Relaxed surfaces of AgTaO3 (C2/c)

Miller indices refer to the conventional cell with roughly a = 17.2 Å, b = 8.4 Å, c = 9.5 Å, beta = 121.5°. A slab's termination, or an adsorbate's site, needn't be the most stable one. Unless it was free, the lattice is the bulk crystal's, which may come from another functional.

A (11-1) slab (16 Ag, 48 O and 16 Ta atoms), relaxed in r2SCAN:
80
Lattice="9.399 0 0 -1.3091 9.7646 0 0 0 26.9315" pbc="T T F"
O 4.142 7.312 7.347
O 0.135 2.456 7.534
Ag 5.184 5.565 7.823
Ag 1.235 0.7 7.886
O 6.961 1.514 7.856
Ag 2.455 4.395 7.93
O 1.626 6.32 7.925
O 8.543 5.043 8.046
Ag 6.558 9.391 7.972
O 3.526 2.631 8.062
O 4.587 0.094 8.159
O 6.059 3.681 8.212
O 7.614 7.649 8.232
O 0.783 8.529 8.154
Ta 8.059 3.184 8.297
Ta 2.753 7.995 8.286
Ta 5.109 1.911 8.551
Ta -0.225 6.793 8.559
O 8.279 2.949 10.128
O 3.061 7.693 10.102
O 5.244 1.846 10.461
O -0.035 6.647 10.451
O 1.124 1.709 11.499
O 5.287 6.736 11.677
O 7.705 0.767 11.758
O 2.427 5.654 11.82
Ta 8.904 2.4 11.879
Ta 3.586 7.311 11.92
Ag 0.704 9.7 12.011
Ag 6.122 4.896 12.114
Ta 5.819 1.245 12.173
O 0.026 4.273 12.176
Ta 0.505 6.078 12.188
Ag 7.192 8.552 12.243
O 3.962 9.219 12.154
Ag 3.259 3.767 12.373
O 6.852 3.001 12.671
O 1.5 7.868 12.651
O 4.18 1.955 13.039
O 8.235 6.769 12.985
O 8.934 2.119 13.892
O 3.57 7.069 13.946
O 6.262 1.073 14.26
O 0.906 5.97 14.281
Ag 0.455 0.307 14.559
Ag 4.612 5.287 14.688
Ta 1.901 7.76 14.744
Ta 7.295 2.829 14.758
O 7.843 4.619 14.778
Ag 5.683 8.942 14.818
O 2.38 9.565 14.755
Ag 1.702 4.138 14.92
Ta 8.219 6.527 15.011
Ta 4.21 1.674 15.053
O -0.022 8.184 15.111
O 5.409 3.307 15.174
O 6.518 7.102 15.254
O 2.591 2.365 15.432
O 7.87 2.228 16.471
O 2.441 7.191 16.48
O 4.835 1.124 16.803
O -0.655 6.145 16.83
Ta 8.004 2.163 18.381
Ta 2.631 7.045 18.373
Ta 5.054 0.89 18.635
Ta -0.348 5.843 18.645
O 7.055 0.393 18.72
O 4.191 6.19 18.7
O 8.527 3.98 18.772
O 1.623 5.309 18.777
O 0.189 1.443 18.869
O 3.262 8.795 18.885
Ag 2.48 3.373 19.045
Ag 5.247 4.447 18.96
O 0.78 7.518 19.007
Ag -0.049 9.444 19.002
O 6.152 2.559 19.076
Ag 6.621 8.273 19.109
O 3.58 1.618 19.398
O 7.663 6.526 19.585

A (11-1) slab (16 Ag, 48 O and 16 Ta atoms), relaxed in r2SCAN:
80
Lattice="9.399 0 0 -1.3091 9.7646 0 0 0 27.1021" pbc="T T F"
O 5.049 1.271 7.436
O -0.305 6.151 7.435
O 7.534 0.148 8.594
O 2.181 5.031 8.593
O 0.931 1.084 8.678
O 4.977 5.969 8.679
O -0.448 3.532 8.781
O 3.596 8.414 8.782
Ta 5.526 0.521 8.918
Ta 0.172 5.402 8.918
Ta 8.678 1.665 9.139
Ag 5.783 4.116 9.144
Ta 3.324 6.548 9.14
Ag 0.428 8.997 9.144
Ag 2.946 3.011 9.185
Ag 6.988 7.89 9.18
O 6.58 2.217 9.669
O 1.225 7.099 9.669
O 3.919 1.173 9.986
O 7.966 6.053 9.986
O 8.734 1.456 11.005
O 3.378 6.339 11.006
O 5.984 0.273 11.24
O 0.631 5.155 11.242
O 7.37 3.862 11.678
O 2.012 8.746 11.675
Ta 6.859 2.026 11.766
Ta 1.504 6.908 11.766
Ta 3.924 0.789 11.925
Ag 1.518 3.364 11.878
Ta 7.967 5.672 11.926
Ag 5.562 8.245 11.875
Ag 4.382 4.611 12.041
Ag -0.97 9.493 12.036
O 5.041 2.486 12.253
O -0.316 7.37 12.251
O 2.336 1.539 12.469
O 6.375 6.418 12.464
O 7.506 1.466 13.418
O 2.15 6.353 13.419
O 4.62 0.178 13.683
O 8.662 5.064 13.685
O 0.394 0.112 14.638
O 4.434 4.992 14.633
O 1.728 4.044 14.849
O 5.776 8.925 14.851
Ag 2.387 1.92 15.061
Ag 6.43 6.802 15.066
Ta 8.202 0.859 15.176
Ag 5.251 3.167 15.225
Ta 2.846 5.742 15.177
Ag -0.101 8.05 15.227
Ta -0.089 4.505 15.336
Ta 3.957 9.387 15.336
O 8.798 2.668 15.424
O 3.448 7.549 15.427
O 6.139 1.376 15.86
O 0.785 6.258 15.862
O 3.391 0.191 16.097
O 7.434 5.075 16.097
O 8.203 0.477 17.116
O 2.85 5.358 17.116
O 0.189 4.313 17.433
O 4.236 9.196 17.433
Ag 3.823 3.52 17.917
Ag 7.871 8.405 17.923
Ag 0.986 2.415 17.959
Ta 7.49 4.865 17.963
Ag 5.032 7.298 17.958
Ta 2.136 9.747 17.962
Ta 6.597 1.128 18.184
Ta 1.244 6.01 18.184
O 7.217 2.999 18.321
O 1.864 7.881 18.32
O 1.792 0.562 18.423
O 5.838 5.447 18.425
O 4.588 1.5 18.509
O -0.764 6.382 18.509
O 7.074 0.379 19.667
O 1.721 5.26 19.666

A (100) slab (16 Ag, 48 O and 16 Ta atoms), relaxed in r2SCAN:
80
Lattice="8.3565 0 0 0 9.5374 0 0 0 29.3628" pbc="T T F"
O 6.262 0.979 7.826
O 1.91 5.669 7.791
Ag 4.946 2.657 7.956
Ag 0.793 7.46 8.011
O 3.445 3.517 9.242
O 4.874 8.337 9.302
Ag 2.707 9.205 9.288
Ta 6.303 0.171 9.444
O 0.58 3.584 9.427
Ag 6.778 4.343 9.364
Ta 2.057 4.915 9.427
O 7.758 8.366 9.36
O 3.428 6.107 10.226
O 4.876 1.307 10.291
O 7.532 1.389 10.426
O 0.772 6.13 10.414
O 2.076 1.347 10.694
O 6.31 6.124 10.674
Ta 4.642 7.288 10.985
Ta 0.441 2.553 11.126
Ta 3.756 2.587 11.081
Ta 7.954 7.376 11.173
O 2.148 3.81 11.458
O 6.292 8.569 11.455
O 5.019 3.828 11.707
O 3.468 8.581 11.784
O 7.692 3.821 12.021
O 0.773 8.592 11.973
Ta 2.189 0.216 12.688
Ta 6.253 4.99 12.692
O 3.583 1.686 12.811
O 4.832 6.411 12.778
O 0.784 1.647 12.895
O 7.639 6.44 12.895
Ag 6.128 0.229 13.189
Ag 2.25 5.011 13.195
O 6.042 4.37 14.38
O 2.349 9.156 14.389
Ag 4.456 7.596 14.645
Ag 0.748 2.837 14.668
Ag 3.901 2.856 14.718
Ag 7.608 7.615 14.695
O 6.007 1.296 14.974
O 2.314 6.081 14.983
Ag 2.228 0.686 16.174
Ag 6.107 5.44 16.168
O 0.717 4.012 16.468
O 7.572 8.805 16.468
O 3.524 4.041 16.585
O 4.774 8.766 16.552
Ta 6.168 0.699 16.675
Ta 2.103 5.462 16.67
O 0.664 6.63 17.341
O 7.584 1.859 17.39
O 4.888 1.871 17.579
O 3.338 6.624 17.656
O 2.064 1.883 17.908
O 6.209 6.641 17.904
Ta 0.402 3.075 18.19
Ta 7.916 7.899 18.236
Ta 4.6 7.864 18.282
Ta 3.715 3.164 18.378
O 2.046 4.327 18.689
O 6.281 9.105 18.669
O 7.584 4.322 18.949
O 0.825 9.063 18.937
O 4.929 4.345 19.137
O 3.48 9.145 19.072
Ta 2.053 0.743 19.919
Ta 6.3 5.536 19.936
O 7.777 6.868 19.936
O 0.599 2.086 20.003
Ag 1.578 6.109 19.999
Ag 5.65 1.246 20.074
O 3.483 2.115 20.06
O 4.911 6.934 20.121
Ag 7.564 2.991 21.352
Ag 3.41 7.795 21.407
O 2.095 9.473 21.537
O 6.446 4.783 21.572

A (30-1) slab (32 Ag, 96 O and 32 Ta atoms), relaxed in r2SCAN with the first 76 atoms held:
160
Lattice="8.3565 0 0 0 24.6726 0 0 0 28.1793" pbc="T T F"
O 3.633 0.563 11.766
O 0.545 12.899 11.766
O 0.831 0.711 11.93
O 3.347 13.048 11.93
Ag 5.999 5.651 12.343
O 6.314 10.069 12.282
Ag 6.536 17.987 12.343
O 6.221 22.405 12.282
O 0.804 10.164 12.415
O 3.375 22.5 12.415
O 0.709 7.248 12.61
Ta 7.945 8.748 12.613
Ta 1.983 11.717 12.555
O 3.469 19.584 12.61
Ta 4.59 21.084 12.613
Ta 2.195 24.053 12.555
Ag 0.881 2.678 12.692
Ag 3.958 2.678 12.692
Ag 0.22 15.014 12.692
Ag 3.298 15.014 12.692
Ta 2.195 5.975 12.829
Ta 4.59 8.944 12.771
O 3.469 10.444 12.774
Ta 1.983 18.311 12.829
Ta 7.945 21.28 12.771
O 0.709 22.78 12.774
O 3.375 7.528 12.969
Ag 6.536 12.041 13.041
O 0.804 19.864 12.969
Ag 5.999 24.377 13.041
O 6.221 7.623 13.102
O 6.314 19.959 13.102
O 0.831 4.644 13.454
O 3.347 16.98 13.454
O 3.633 4.793 13.618
O 0.545 17.129 13.618
O 5.87 1.609 13.901
O 6.664 13.945 13.901
O 1.692 12.219 14.278
O 2.486 24.556 14.278
O 7.812 9.036 14.561
O 4.723 21.372 14.561
O 5.01 9.184 14.726
O 7.525 21.521 14.726
Ag 2.357 1.787 15.139
O 2.043 6.206 15.078
Ag 1.821 14.124 15.139
O 2.136 18.542 15.078
O 7.553 6.301 15.21
O 4.982 18.637 15.21
O 7.647 3.384 15.406
Ta 0.411 4.885 15.409
Ta 6.373 7.853 15.351
O 4.888 15.72 15.406
Ta 3.767 17.221 15.409
Ta 6.161 20.19 15.351
Ag 5.059 11.15 15.487
Ag 8.137 11.15 15.487
Ag 4.398 23.487 15.487
Ag 7.476 23.487 15.487
Ta 6.161 2.111 15.624
Ta 3.767 5.08 15.566
O 4.888 6.581 15.569
Ta 6.373 14.448 15.624
Ta 0.411 17.416 15.566
O 7.647 18.917 15.569
O 4.982 3.664 15.764
Ag 1.821 8.177 15.836
O 7.553 16 15.764
Ag 2.357 20.514 15.836
O 2.136 3.759 15.897
O 2.043 16.095 15.897
O 7.525 0.78 16.249
O 5.01 13.117 16.249
O 4.723 0.929 16.413
O 7.812 13.265 16.413
O 6.161 8.805 8.421
O 6.374 21.141 8.421
Ag 6.768 6.718 8.683
Ag 5.767 19.055 8.683
O 7.201 4.595 9.026
O 5.333 16.932 9.026
O 2.036 1.165 9.068
O 2.143 13.501 9.068
O 4.545 4.39 9.37
O 7.99 16.726 9.37
O 4.843 1.685 9.531
O 7.692 14.021 9.531
O 7.675 11.141 9.615
O 4.86 23.477 9.615
Ag 2.633 3.292 9.653
Ag 1.545 15.628 9.653
O 7.631 1.882 9.827
O 4.877 11.321 9.792
O 4.904 14.219 9.827
O 7.658 23.658 9.792
Ta 3.682 0.213 9.9
Ta 6.017 3.325 9.858
Ta 6.218 9.726 9.948
Ta 0.496 12.549 9.9
Ta 6.517 15.661 9.858
Ta 6.317 22.063 9.948
Ta 0.44 0.442 10.044
Ta 3.739 12.778 10.044
Ag 0.549 5.052 10.077
Ag 4.387 6.491 10.107
Ag 3.629 17.389 10.077
Ag 8.147 18.828 10.107
O 2.113 11.467 10.411
O 2.065 23.803 10.411
O 7.551 8.544 10.715
O 4.984 20.881 10.715
O 4.756 8.624 10.833
O 7.779 20.96 10.833
O 2.342 5.45 11.067
O 1.837 17.787 11.067
O 6.029 3.617 11.653
O 6.505 15.953 11.653
O 1.851 10.212 16.526
O 2.327 22.548 16.526
O 6.52 8.378 17.112
O 6.015 20.714 17.112
O 0.577 5.204 17.346
O 3.601 17.541 17.346
O 3.373 5.284 17.465
O 0.806 17.62 17.465
O 6.291 2.361 17.769
O 6.244 14.698 17.769
Ta 7.917 1.05 18.135
Ag 0.209 7.337 18.072
Ag 4.727 8.776 18.102
Ta 4.618 13.386 18.135
Ag 3.969 19.673 18.072
Ag 7.808 21.112 18.102
Ta 2.039 4.102 18.231
Ta 2.139 16.438 18.231
Ta 4.675 1.279 18.279
Ta 1.839 10.503 18.321
Ta 7.86 13.615 18.279
Ta 2.339 22.84 18.321
O 0.699 2.507 18.388
O 3.453 11.946 18.353
O 3.479 14.843 18.388
O 0.726 24.282 18.353
Ag 6.811 10.536 18.527
Ag 5.723 22.873 18.527
O 3.497 2.687 18.564
O 0.665 12.143 18.648
O 0.681 15.024 18.564
O 3.514 24.479 18.648
O 0.367 9.438 18.81
O 3.811 21.774 18.81
O 6.321 0.327 19.111
O 6.214 12.663 19.111
O 3.023 9.233 19.153
O 1.155 21.569 19.153
Ag 2.589 7.11 19.497
Ag 1.589 19.446 19.497
O 1.982 5.023 19.759
O 2.196 17.359 19.759

A (31-1) slab (24 Ag, 72 O and 24 Ta atoms), relaxed in r2SCAN with the first 50 atoms held:
120
Lattice="9.8519 0 0 -1.515 12.5896 0 0 0 29.5727" pbc="T T F"
O -0.033 7.874 11.768
Ag 0.593 10.613 12.024
O 8.311 0.532 12.148
O 7.515 6.76 12.097
Ag 1.579 4.702 12.322
Ag 5.51 7.245 12.604
O -0.426 5.186 12.829
O -1.223 11.415 12.778
Ag 6.495 1.334 12.902
O 7.121 4.072 13.158
O 3.573 7.713 13.247
Ta 0.194 0.865 13.331
Ta -0.777 7.185 13.461
O 6.311 10.569 13.454
O 4.667 1.986 13.689
Ag 4.902 4.476 13.747
O 9.399 2.551 13.841
O 1.96 0.902 13.951
O 8.259 8.75 14.087
Ag 4.425 11.243 14.114
O 0.9 7.236 14.302
Ta 8.524 4.12 14.614
O 2.958 5.345 14.697
Ta 7.857 10.566 14.732
O 2.497 11.847 14.72
Ta 2.775 7.354 14.841
O 8.135 6.072 14.853
O 7.674 12.575 14.875
Ta 3.623 1.21 14.959
O -0.12 10.684 15.271
Ag 6.207 6.676 15.458
O 2.373 9.169 15.486
O 0.335 4.428 15.621
O 2.748 2.779 15.731
Ag 7.245 0.854 15.826
O 7.48 3.344 15.884
O 4.321 7.351 16.119
Ta 1.557 10.735 16.111
Ta 2.102 4.465 16.242
O 7.059 10.207 16.325
O 5.026 1.258 16.415
O 2.722 0.144 16.743
Ag 5.652 3.996 16.671
O 2.004 6.505 16.795
Ag 5.123 10.675 16.969
Ag 0.717 0.629 17.25
O 3.836 4.798 17.424
Ag 0.187 7.307 17.549
O 3.118 11.16 17.476
O 0.814 10.045 17.805
O 3.898 7.728 7.921
O 4.844 0.584 8.271
Ag 2.783 1.357 8.469
Ag 1.83 8.069 8.484
O 0.685 1.815 8.771
O -0.214 8.441 9.041
O 3.062 3.955 9.096
O 7.648 1.165 9.209
O 6.801 7.485 9.196
Ta 4.924 7.55 9.385
O 2.196 10.398 9.359
Ag 0.167 11.234 9.382
Ag 1.135 5.001 9.508
Ta 5.863 0.803 9.719
Ta 9.372 1.436 10.078
O 8.959 5.844 10.112
O 8.055 11.999 10.141
Ta 8.473 7.771 10.246
O 5.247 2.461 10.303
Ta 4.319 4.18 10.41
O 4.076 6.2 10.388
O 6.253 4.802 10.517
O 4.555 9.01 10.451
O 5.293 11.478 10.54
Ta 3.378 10.567 10.741
O 8.687 3.166 10.768
O 7.565 9.426 10.989
O 3.192 12.507 11.09
Ag 2.834 0.825 11.334
Ag 2.136 7.373 11.337
Ta 7.887 4.743 11.421
Ta 6.974 11.126 11.529
O 0.847 1.48 11.56
O 3.472 3.913 11.992
O 2.604 9.959 12.253
O 8.028 7.96 17.319
O 8.675 1.417 17.581
O 1.448 3.85 18.012
Ta 3.658 6.794 18.044
Ta 4.26 0.587 18.151
Ag -0.538 4.505 18.239
Ag 8.496 10.547 18.236
O 7.44 5.413 18.483
O 3.067 8.494 18.584
O 3.46 2.164 18.805
Ta 7.254 7.352 18.831
O 5.339 6.442 19.033
O 5.894 0.528 19.055
O 6.077 8.91 19.122
Ta 7.828 1.15 19.163
O 6.556 11.719 19.185
O 6.9 2.869 19.27
Ta 2.159 10.148 19.327
O 2.577 5.921 19.432
Ta 2.775 3.894 19.495
O 1.673 12.075 19.46
Ta 6.284 4.527 19.854
Ag 1.16 0.329 20.065
Ag 0.614 6.686 20.191
O 8.436 7.522 20.213
Ta 5.708 10.37 20.188
O 4.499 4.165 20.364
O 3.831 10.434 20.377
O 9.085 1.375 20.477
O 0.994 9.478 20.531
O 1.61 3.515 20.802
Ag 9.364 3.973 21.104
Ag -1.05 9.851 21.089
O 7.303 4.746 21.302
O 6.734 10.192 21.651
